Relaxed crystal structures

La2Ni4GeP3 (P4mm), relaxed in r2SCAN:
{"group": "P4mm", "cell": {"a": 4.032, "c": 9.796}, "sites": [["La", "1a", 0, 0, 0], ["La", "1b", 0.5, 0.5, 0.488], ["Ni", "2c", 0.5, 0, 0.2433], ["Ni", "2c", 0.5, 0, 0.7537], ["Ge", "1a", 0, 0, 0.6268], ["P", "1a", 0, 0, 0.3594], ["P", "1b", 0.5, 0.5, 0.1331], ["P", "1b", 0.5, 0.5, 0.857]]}

LaRh2P2 (P4/nmm), relaxed in r2SCAN:
{"group": "P4/nmm", "origin": 2, "cell": {"a": 4.199, "c": 9.615}, "sites": [["La", "2c", 0.25, 0.25, 0.2574], ["Rh", "2a", 0.75, 0.25, 0], ["Rh", "2c", 0.25, 0.25, 0.6096], ["P", "2b", 0.75, 0.25, 0.5], ["P", "2c", 0.25, 0.25, 0.8625]]}

LaRhP (I41md), relaxed in r2SCAN:
{"group": "I4_1md", "cell": {"a": 4.147, "c": 14.338}, "sites": [["La", "4a", 0, 0, 0], ["Rh", "4a", 0, 0, 0.4124], ["P", "4a", 0, 0, 0.5797]]}

LaFe2P2 (I4/mmm), relaxed in r2SCAN:
{"group": "I4/mmm", "cell": {"a": 3.805, "c": 11.651}, "sites": [["La", "2a", 0, 0, 0], ["Fe", "4d", 0, 0.5, 0.25], ["P", "4e", 0, 0, 0.3579]]}

La6Ni6P17 (I-43m), relaxed in r2SCAN:
{"group": "I-43m", "cell": {"a": 10.19}, "sites": [["La", "12e", 0.2897, 0, 0], ["Ni", "12d", 0.25, 0.5, 0], ["P", "2a", 0, 0, 0], ["P", "8c", 0.2152, 0.2152, 0.2152], ["P", "24g", 0.1993, 0.1993, 0.4327]]}

LaP5 (P21/m), relaxed in r2SCAN:
{"group": "P2_1/m", "cell": {"a": 5.571, "b": 9.702, "c": 10.008, "beta": 104.35}, "sites": [["La", "2e", 0.1168, 0.25, 0.4719], ["La", "2e", 0.1462, 0.25, 0.9946], ["P", "2e", 0.561, 0.25, 0.3436], ["P", "2e", 0.5876, 0.25, 0.8557], ["P", "4f", 0.0841, 0.534, 0.8416], ["P", "4f", 0.1303, 0.5412, 0.3613], ["P", "4f", 0.444, 0.5845, 0.809], ["P", "4f", 0.4729, 0.5934, 0.3097]]}

LaNi2P2 (P4/nmm), relaxed in r2SCAN:
{"group": "P4/nmm", "origin": 2, "cell": {"a": 4.091, "c": 9.21}, "sites": [["La", "2c", 0.25, 0.25, 0.2509], ["Ni", "2a", 0.75, 0.25, 0], ["Ni", "2c", 0.25, 0.25, 0.6101], ["P", "2b", 0.75, 0.25, 0.5], ["P", "2c", 0.25, 0.25, 0.8733]]}
